Relaxed structures from a DFT study of Pt vacancy in Pt2Si (I4/mmm)

They can include metastable forms and reference structures, such as a clean host or a free molecule. Learned potentials proposed many of the starting structures, and made any amorphous part.

A periodic cell (Pt63Si32), relaxed in r2SCAN:
95
Lattice="0 0 -11.9184 -7.8876 7.8876 5.9592 7.8876 7.8876 -5.9592" pbc="T T T"
Pt 5.915 7.91 -16.354
Si 5.915 5.922 -14.899
Pt 3.942 5.919 -13.415
Pt 5.915 7.905 -13.41
Pt 3.97 9.886 -13.41
Pt 1.989 11.831 -13.409
Si -0.01 0.011 -11.907
Si 0.009 3.943 -11.916
Si 3.941 3.944 -11.919
Si -0.01 7.875 -11.907
Si 3.937 7.896 -11.933
Si 0.006 11.831 -11.92
Pt 1.994 11.831 -10.466
Pt -0.002 1.978 -10.417
Pt 1.976 3.943 -10.419
Pt -0.002 5.908 -10.417
Pt 3.941 5.918 -10.43
Pt -1.973 7.864 -10.394
Pt 1.972 7.886 -10.43
Pt 5.915 7.882 -10.441
Pt 0 9.858 -10.43
Pt 3.95 9.861 -10.443
Pt 0 13.804 -10.43
Si 1.983 9.869 -8.953
Si 1.963 1.966 -8.927
Si -1.973 2.075 -8.881
Si -1.973 5.812 -8.882
Si 1.963 5.921 -8.927
Si 5.915 5.918 -8.941
Si -1.973 9.852 -8.94
Si 5.915 9.85 -8.944
Pt -0.028 1.999 -7.45
Pt -3.917 5.888 -7.45
Pt -0.028 5.889 -7.45
Pt -1.973 7.869 -7.451
Pt 1.987 7.904 -7.45
Pt -3.946 9.855 -7.456
Pt 0 9.856 -7.456
Pt 3.953 9.869 -7.45
Pt -1.973 11.831 -7.452
Pt 1.969 11.831 -7.458
Pt 0 13.807 -7.456
Pt 1.953 3.944 -7.45
Pt 3.939 5.916 -7.444
Pt 5.915 7.886 -7.442
Si 0.005 0.008 -5.974
Si -3.84 3.943 -6.02
Si -0.105 3.944 -6.02
Si 3.936 3.943 -5.961
Si -3.95 7.879 -5.974
Si 0.005 7.88 -5.974
Si 0.001 11.832 -5.96
Si 3.933 11.831 -5.957
Si 3.953 7.899 -5.947
Pt -0.008 1.973 -4.484
Pt -1.972 3.944 -4.462
Pt 1.948 3.943 -4.506
Pt -3.937 5.914 -4.483
Pt -0.008 5.915 -4.484
Pt 3.942 5.916 -4.471
Pt -5.916 7.888 -4.471
Pt -1.973 7.893 -4.482
Pt 1.97 7.889 -4.471
Pt -3.947 9.857 -4.471
Pt 0.001 9.857 -4.471
Pt 3.944 9.866 -4.458
Pt -1.973 11.831 -4.471
Pt 1.965 11.831 -4.46
Pt 0.001 13.806 -4.47
Si 1.96 1.981 -2.994
Si -5.905 5.906 -2.994
Si -1.973 5.926 -2.984
Si 1.96 5.906 -2.994
Si -1.973 9.857 -2.981
Si 1.98 9.854 -2.967
Pt -0.011 1.982 -1.491
Pt -1.973 3.944 -1.491
Pt 1.972 3.943 -1.499
Pt -3.935 5.905 -1.491
Pt -0.011 5.905 -1.491
Pt -5.901 7.872 -1.491
Pt -1.973 7.889 -1.483
Pt 1.955 7.871 -1.491
Pt -3.948 9.858 -1.486
Pt 0.003 9.858 -1.486
Pt -1.973 11.831 -1.489
Pt 0.003 13.804 -1.485
Si -3.935 7.875 0.012
Pt -1.973 3.943 1.48
Pt -3.944 5.908 1.502
Pt -5.917 7.886 1.489
Pt -3.946 9.858 1.488
Pt -1.973 11.831 1.489
Si -5.908 5.921 2.992
Pt -5.933 7.903 4.468

A periodic cell (Pt63Si32), relaxed in r2SCAN:
95
Lattice="0 0 -11.9184 -7.8876 7.8876 5.9592 7.8876 7.8876 -5.9592" pbc="T T T"
Pt 5.876 7.844 -13.501
Pt 3.921 5.872 -13.427
Pt 1.985 7.882 -13.409
Pt 3.95 9.859 -13.405
Pt 1.985 11.836 -13.409
Si 0.018 3.945 -11.92
Si 3.916 3.915 -11.92
Si 3.971 7.84 -11.92
Si 0.013 7.891 -11.92
Si 0.013 11.827 -11.92
Pt 0.002 1.972 -10.417
Pt 1.953 3.931 -10.41
Pt 0.004 5.928 -10.428
Pt 3.921 5.872 -10.412
Pt 1.985 7.882 -10.431
Pt 0.007 9.859 -10.429
Pt 3.95 9.859 -10.435
Pt 1.985 11.836 -10.431
Pt 0.004 13.79 -10.428
Pt 5.877 7.844 -10.339
Si -1.978 5.943 -8.962
Si -1.977 13.775 -8.962
Si -1.878 1.972 -8.887
Si 1.858 1.972 -8.857
Si 1.972 5.906 -8.92
Si -1.983 9.859 -8.944
Si 1.988 9.859 -8.946
Pt 1.959 3.931 -7.451
Pt -2.011 3.987 -7.541
Pt -3.967 5.959 -7.468
Pt -3.975 9.859 -7.487
Pt 0.005 9.859 -7.454
Pt 3.972 9.859 -7.477
Pt -0.005 5.909 -7.446
Pt 3.961 5.939 -7.433
Pt -1.976 7.899 -7.449
Pt 1.978 7.891 -7.449
Pt 5.941 7.897 -7.425
Pt -1.976 11.819 -7.449
Pt 1.978 11.827 -7.449
Pt -0.005 13.809 -7.446
Pt -1.184 1.972 -5.961
Si 0.051 3.932 -5.96
Si -3.917 3.991 -5.96
Si 3.916 3.951 -5.96
Si -7.869 7.885 -5.96
Si -3.972 7.916 -5.96
Si -0.002 7.885 -5.96
Si 3.957 7.917 -5.96
Si -0.002 11.833 -5.96
Si 3.957 11.802 -5.96
Pt 1.959 3.931 -4.47
Pt -0.005 5.909 -4.475
Pt 3.961 5.939 -4.487
Pt -3.967 5.959 -4.453
Pt -5.935 7.899 -4.45
Pt -1.976 7.899 -4.471
Pt 1.978 7.891 -4.472
Pt 5.941 7.897 -4.496
Pt 0.005 9.859 -4.467
Pt -1.976 11.819 -4.472
Pt 1.978 11.827 -4.472
Pt -0.005 13.809 -4.475
Pt -2.011 3.987 -4.38
Pt -3.975 9.859 -4.434
Pt 3.972 9.859 -4.444
Si 1.858 1.972 -3.064
Si -1.878 1.972 -3.034
Si -5.915 5.924 -2.961
Si -1.977 5.943 -2.959
Si 1.972 5.906 -3.001
Si -1.983 9.859 -2.977
Si 1.988 9.859 -2.974
Si -1.977 13.775 -2.959
Pt 0.002 1.972 -1.503
Pt -1.946 3.933 -1.466
Pt 1.953 3.931 -1.511
Pt -3.926 5.892 -1.474
Pt 0.004 5.928 -1.493
Pt -5.929 7.9 -1.492
Pt -1.98 7.898 -1.479
Pt -3.966 9.859 -1.482
Pt 0.007 9.859 -1.492
Pt -1.98 11.82 -1.479
Pt 0.004 13.79 -1.493
Si -7.837 7.899 -0.001
Si -3.972 7.879 -0.001
Pt -1.946 3.933 1.464
Pt -3.926 5.892 1.472
Pt -5.929 7.9 1.49
Pt -1.98 7.898 1.476
Pt -3.966 9.859 1.48
Pt -1.98 11.82 1.476
Si -5.915 5.924 2.958
Pt -5.935 7.899 4.448

A periodic cell (Pt63Si32), relaxed in r2SCAN:
95
Lattice="0 0 -11.9184 -7.8876 7.8876 5.9592 7.8876 7.8876 -5.9592" pbc="T T T"
Pt 5.935 7.907 -16.374
Pt 5.875 7.82 -13.452
Pt 3.881 9.818 -13.45
Pt 3.921 5.88 -13.431
Si 0.017 3.959 -11.923
Si -0.008 7.881 -11.909
Si 3.923 7.864 -11.942
Pt 2.009 11.836 -10.48
Pt 0.014 1.983 -10.447
Pt 1.976 3.946 -10.416
Pt 0.004 5.918 -10.417
Pt 3.949 5.918 -10.433
Pt -1.973 7.866 -10.404
Pt 1.977 7.891 -10.433
Pt 5.924 7.898 -10.447
Pt 0.008 9.862 -10.439
Pt 3.956 9.866 -10.447
Pt 0.011 13.797 -10.436
Si -1.969 9.854 -8.951
Si 1.994 9.884 -8.965
Si -1.97 13.776 -8.964
Si -1.897 2.044 -8.943
Si 1.867 1.965 -8.879
Si -1.977 5.809 -8.879
Si 1.991 5.932 -8.931
Si 5.906 9.848 -8.92
Pt 1.981 3.941 -7.497
Pt -3.917 5.887 -7.451
Pt -0.001 5.923 -7.497
Pt 3.981 5.952 -7.459
Pt -1.968 7.875 -7.459
Pt 2.011 7.922 -7.459
Pt 0.01 9.862 -7.469
Pt -1.967 11.826 -7.456
Pt 1.978 11.839 -7.463
Pt 0.008 13.814 -7.466
Pt 5.943 7.904 -7.44
Pt -3.932 9.854 -7.446
Pt 3.962 9.884 -7.44
Pt -1.514 2.422 -6.619
Si -0.018 0.153 -6.063
Si -3.791 3.924 -6.061
Si 0.068 4.01 -6.039
Si 3.942 3.955 -5.993
Si -7.876 7.889 -5.958
Si -3.948 7.883 -5.965
Si 0.014 7.884 -5.993
Si 3.971 7.912 -5.953
Si 0.004 11.848 -5.973
Si -3.948 11.821 -5.949
Pt 1.98 3.946 -4.502
Pt -3.939 5.918 -4.495
Pt 0.004 5.921 -4.502
Pt 3.952 5.923 -4.492
Pt -5.915 7.889 -4.461
Pt -1.966 7.896 -4.492
Pt 1.981 7.894 -4.492
Pt -0.001 9.862 -4.495
Pt 3.965 9.876 -4.455
Pt -1.967 11.837 -4.48
Pt 1.968 11.84 -4.477
Pt 0.007 13.838 -4.521
Pt 0.025 1.976 -4.388
Pt -1.966 3.966 -4.39
Pt -3.963 9.857 -4.444
Si -5.899 5.916 -2.988
Si -1.971 5.947 -2.982
Si 1.962 5.904 -3.005
Si -1.975 9.861 -2.992
Si 1.948 9.859 -3.004
Si -1.945 13.823 -3.006
Pt 0.011 1.986 -1.49
Pt 1.973 3.937 -1.492
Pt -1.956 3.953 -1.49
Pt -3.932 5.912 -1.494
Pt -0.004 5.915 -1.492
Pt -5.943 7.912 -1.492
Pt -1.975 7.897 -1.487
Pt 1.939 7.863 -1.512
Pt -3.954 9.861 -1.5
Pt -0.003 9.861 -1.496
Pt -1.966 11.839 -1.51
Pt 1.985 11.837 -1.507
Pt 0.01 13.808 -1.504
Si -3.941 3.953 0.002
Si -3.946 7.881 -0.006
Si 0.019 11.833 -0.014
Pt -1.959 3.956 1.472
Pt -3.94 5.914 1.498
Pt -5.912 7.89 1.464
Pt -3.934 9.863 1.467
Pt -1.967 11.828 1.464
Si -5.913 5.93 2.971
Si -5.881 9.858 2.978
Pt -5.917 7.897 4.466

A periodic cell (Pt63Si32), relaxed in r2SCAN:
95
Lattice="0 0 -11.9184 -7.8876 7.8876 5.9592 7.8876 7.8876 -5.9592" pbc="T T T"
Pt 5.93 7.891 -16.389
Si 5.911 5.935 -14.887
Pt 1.967 3.938 -13.397
Pt 3.926 5.901 -13.41
Pt 5.909 7.906 -13.387
Pt 3.807 9.759 -13.415
Si 0.017 3.965 -11.896
Si -0.037 7.867 -11.869
Si 3.915 7.862 -11.916
Si 0.007 11.831 -11.915
Pt 0.021 1.969 -10.458
Pt 2 11.84 -10.461
Pt 1.98 3.932 -10.418
Pt -0.02 5.922 -10.408
Pt 3.948 5.909 -10.429
Pt -1.984 7.866 -10.404
Pt 1.97 7.89 -10.419
Pt 5.915 7.892 -10.434
Pt 0.007 9.867 -10.422
Pt 3.947 9.867 -10.427
Pt -1.974 11.833 -10.422
Pt 0.005 13.797 -10.427
Si -1.927 1.991 -9.009
Si 1.985 5.926 -8.951
Si 1.987 9.882 -8.95
Si 1.877 1.952 -8.884
Si -1.975 9.821 -8.949
Si 5.911 9.845 -8.913
Si -1.92 4.808 -8.205
Pt 1.999 3.936 -7.508
Pt -3.899 5.876 -7.495
Pt 3.974 5.948 -7.45
Pt 0.007 5.956 -7.537
Pt -1.974 7.856 -7.492
Pt 2.001 7.914 -7.453
Pt -3.944 9.85 -7.46
Pt 0.002 9.859 -7.468
Pt -1.975 11.826 -7.462
Pt 1.968 11.843 -7.451
Pt -0.003 13.821 -7.459
Pt 5.939 7.901 -7.446
Pt 3.952 9.881 -7.437
Pt -1.642 2.799 -6.814
Si 0 0.087 -6.018
Si -3.825 3.926 -6.041
Si 3.936 3.956 -5.973
Si 0.126 4.052 -6.004
Si -7.868 7.876 -5.968
Si -3.926 7.872 -5.984
Si -0.014 7.878 -5.996
Si 3.954 7.904 -5.955
Si -3.945 11.811 -5.954
Si -0.008 11.838 -5.971
Pt -0.014 1.986 -4.479
Pt 1.98 3.951 -4.466
Pt -3.939 5.91 -4.494
Pt -0.009 5.922 -4.47
Pt 3.947 5.926 -4.47
Pt -5.907 7.881 -4.472
Pt -1.975 7.88 -4.481
Pt 1.966 7.889 -4.487
Pt -3.958 9.843 -4.453
Pt -0.02 9.848 -4.491
Pt 3.946 9.866 -4.457
Pt -1.974 11.827 -4.475
Pt 1.953 11.821 -4.462
Pt 0 13.82 -4.5
Pt -1.981 3.957 -4.313
Si 1.962 1.969 -2.99
Si -5.9 5.923 -2.981
Si -1.987 5.941 -2.955
Si 1.955 5.91 -2.982
Si 1.921 9.835 -2.994
Si -1.985 9.851 -2.979
Si -1.957 13.809 -2.992
Pt 0.011 1.976 -1.497
Pt -3.939 5.908 -1.471
Pt -0.029 5.9 -1.468
Pt 1.896 7.832 -1.483
Pt -5.938 7.909 -1.481
Pt -1.986 7.888 -1.469
Pt -0.02 9.849 -1.471
Pt -3.956 9.851 -1.48
Pt -1.976 11.832 -1.489
Pt 1.97 11.823 -1.495
Pt 0.007 13.796 -1.502
Pt -1.966 3.935 -1.434
Si -3.963 3.962 0.029
Si -3.944 7.875 0.031
Pt -1.972 3.987 1.485
Pt -3.936 5.924 1.51
Pt -5.927 7.897 1.481
Pt -3.949 9.869 1.489
Si -5.903 5.913 2.962
Pt -5.906 7.875 4.459

A periodic cell (Pt63Si32), relaxed in r2SCAN:
95
Lattice="0 0 -11.9184 -7.8876 7.8876 5.9592 7.8876 7.8876 -5.9592" pbc="T T T"
Pt 5.925 7.872 -16.355
Pt 1.964 3.917 -13.389
Pt 3.93 5.883 -13.39
Pt 1.978 7.87 -13.396
Pt 5.945 7.897 -13.389
Pt 3.964 9.843 -13.39
Pt 1.978 11.816 -13.396
Si 0.002 3.937 -11.896
Si 0.003 7.869 -11.9
Si 3.954 7.865 -11.913
Si 0.003 11.817 -11.899
Si 0.002 15.749 -11.896
Pt 0.002 1.955 -10.418
Pt -1.963 3.926 -10.396
Pt 1.967 3.926 -10.396
Pt 0.003 5.905 -10.399
Pt 3.946 5.9 -10.41
Pt -1.971 7.869 -10.411
Pt 1.977 7.869 -10.41
Pt 5.92 7.878 -10.424
Pt 0.003 9.843 -10.41
Pt 3.941 9.843 -10.421
Pt -1.972 11.816 -10.41
Pt 1.977 11.817 -10.41
Pt 0.002 13.781 -10.398
Si -1.865 1.955 -8.86
Si 1.87 1.956 -8.861
Si -1.975 5.891 -8.907
Si 1.981 5.891 -8.907
Si -1.971 9.842 -8.92
Si 1.977 9.843 -8.921
Si 5.909 9.843 -8.924
Si -1.975 13.794 -8.906
Pt -1.943 3.901 -7.431
Pt 1.949 3.901 -7.431
Pt -3.957 5.915 -7.431
Pt 0.003 5.881 -7.431
Pt 3.963 5.915 -7.43
Pt -5.923 7.881 -7.429
Pt -1.97 7.867 -7.424
Pt 1.976 7.867 -7.424
Pt 5.929 7.881 -7.43
Pt -3.94 9.843 -7.422
Pt 0.003 9.843 -7.428
Pt 3.945 9.843 -7.422
Pt -1.97 11.818 -7.424
Pt 1.976 11.818 -7.424
Pt 0.003 13.805 -7.43
Si 0.004 0.088 -6.001
Si 0.003 3.822 -6.002
Si -3.933 3.933 -5.954
Si -3.953 7.881 -5.927
Si 0.002 7.863 -5.941
Si 3.958 7.881 -5.927
Si -3.953 11.805 -5.927
Si 0.002 11.822 -5.941
Si 3.958 11.805 -5.927
Pt -1.968 3.92 -4.465
Pt 1.974 3.92 -4.465
Pt -3.942 5.898 -4.45
Pt 0.003 5.876 -4.487
Pt 3.947 5.898 -4.451
Pt -1.97 7.87 -4.451
Pt 1.976 7.87 -4.451
Pt 0.003 9.843 -4.451
Pt -1.971 11.816 -4.451
Pt 1.975 11.816 -4.451
Pt 0.002 13.81 -4.487
Pt 0.003 1.956 -4.443
Pt -5.921 7.872 -4.437
Pt -3.964 9.843 -4.415
Pt 3.969 9.843 -4.415
Si -1.959 5.887 -2.975
Si 1.964 5.887 -2.974
Si -1.976 9.843 -2.961
Si 1.982 9.843 -2.961
Si -1.959 13.799 -2.974
Si 1.965 13.799 -2.974
Si -5.907 5.907 -2.947
Pt 0.003 1.955 -1.471
Pt -1.959 3.916 -1.471
Pt -3.924 5.882 -1.471
Pt 0.003 5.9 -1.479
Pt -5.939 7.898 -1.472
Pt -1.972 7.87 -1.477
Pt -3.958 9.843 -1.472
Pt 0.003 9.843 -1.473
Pt -1.972 11.816 -1.477
Pt 0.003 13.786 -1.479
Si -3.949 7.865 0.005
Si -3.949 11.82 0.005
Pt -3.94 5.901 1.508
Pt -5.914 7.879 1.494
Pt -3.935 9.842 1.497
Si -5.903 9.843 2.995

A periodic cell (Pt63Si32), relaxed in r2SCAN:
95
Lattice="0 0 -11.9184 -7.8876 7.8876 5.9592 7.8876 7.8876 -5.9592" pbc="T T T"
Pt 5.915 7.93 -16.362
Si 5.915 5.945 -14.892
Pt 3.899 9.833 -13.501
Pt 1.984 3.961 -13.411
Pt 3.937 5.942 -13.408
Pt 5.915 7.907 -13.404
Pt 1.977 11.839 -13.405
Si 3.947 3.97 -11.919
Si 3.895 7.928 -11.919
Pt -0.011 2.011 -10.454
Pt -1.973 3.96 -10.416
Pt 1.984 3.961 -10.427
Pt -0.013 5.91 -10.409
Pt 3.938 5.943 -10.43
Pt -1.973 7.87 -10.392
Pt 1.927 7.878 -10.412
Pt 5.915 7.907 -10.435
Pt -0.013 9.868 -10.43
Pt -1.973 11.85 -10.426
Pt 1.978 11.839 -10.434
Pt -0.005 13.823 -10.431
Pt 3.9 9.834 -10.338
Si -1.973 2.081 -8.885
Si -1.973 5.813 -8.856
Si 1.962 5.929 -8.919
Si 5.915 5.945 -8.946
Si -1.973 9.862 -8.935
Si 1.943 9.867 -8.918
Pt 0.043 1.945 -7.541
Pt -3.932 5.916 -7.451
Pt -0.014 5.916 -7.451
Pt 5.915 7.929 -7.476
Pt 1.958 11.849 -7.451
Pt -1.973 11.852 -7.451
Pt 1.964 3.952 -7.446
Pt 3.947 5.935 -7.448
Pt -1.973 7.879 -7.441
Pt 1.994 7.918 -7.433
Pt -3.934 9.865 -7.438
Pt -0.012 9.865 -7.437
Pt 3.953 9.898 -7.424
Pt 0.005 13.83 -7.449
Pt -1.973 2.772 -5.962
Si -3.933 4.008 -5.961
Si -0.013 4.008 -5.961
Si 3.941 3.955 -5.96
Si -3.953 7.873 -5.96
Si 0.007 7.873 -5.96
Si 3.972 7.914 -5.96
Si 7.857 7.914 -5.96
Si -0.005 11.858 -5.96
Pt 1.964 3.952 -4.475
Pt -3.932 5.915 -4.469
Pt -0.014 5.915 -4.469
Pt 3.947 5.935 -4.471
Pt -5.94 7.918 -4.487
Pt -1.973 7.879 -4.479
Pt 1.994 7.918 -4.487
Pt -3.934 9.865 -4.483
Pt -0.012 9.865 -4.483
Pt 3.953 9.898 -4.495
Pt 1.958 11.849 -4.468
Pt -1.973 11.852 -4.469
Pt 0.004 13.83 -4.471
Pt 0.042 1.946 -4.38
Si -1.973 5.815 -3.063
Si -1.973 2.079 -3.033
Si -5.907 5.929 -3.001
Si 1.962 5.929 -3.001
Si -5.888 9.867 -3.002
Si -1.973 9.861 -2.985
Si 1.942 9.867 -3.002
Pt -0.011 2.011 -1.465
Pt -1.973 3.959 -1.503
Pt -3.932 5.91 -1.511
Pt -0.013 5.91 -1.511
Pt -5.873 7.878 -1.508
Pt -1.973 7.87 -1.527
Pt 1.927 7.878 -1.508
Pt -3.932 9.868 -1.49
Pt -0.013 9.868 -1.49
Pt -1.973 11.85 -1.494
Pt -0.005 13.823 -1.489
Si -3.947 3.976 -0.001
Si 0.001 3.976 -0.001
Si -7.841 7.928 -0.001
Si -3.916 7.873 0
Si -0.029 7.873 0
Si 0.001 11.843 -0.001
Pt -3.933 5.91 1.51
Pt -5.873 7.878 1.507
Pt -3.933 9.868 1.488
Si -5.908 5.929 2.999
Si -5.889 9.868 3
Pt -5.94 7.918 4.486
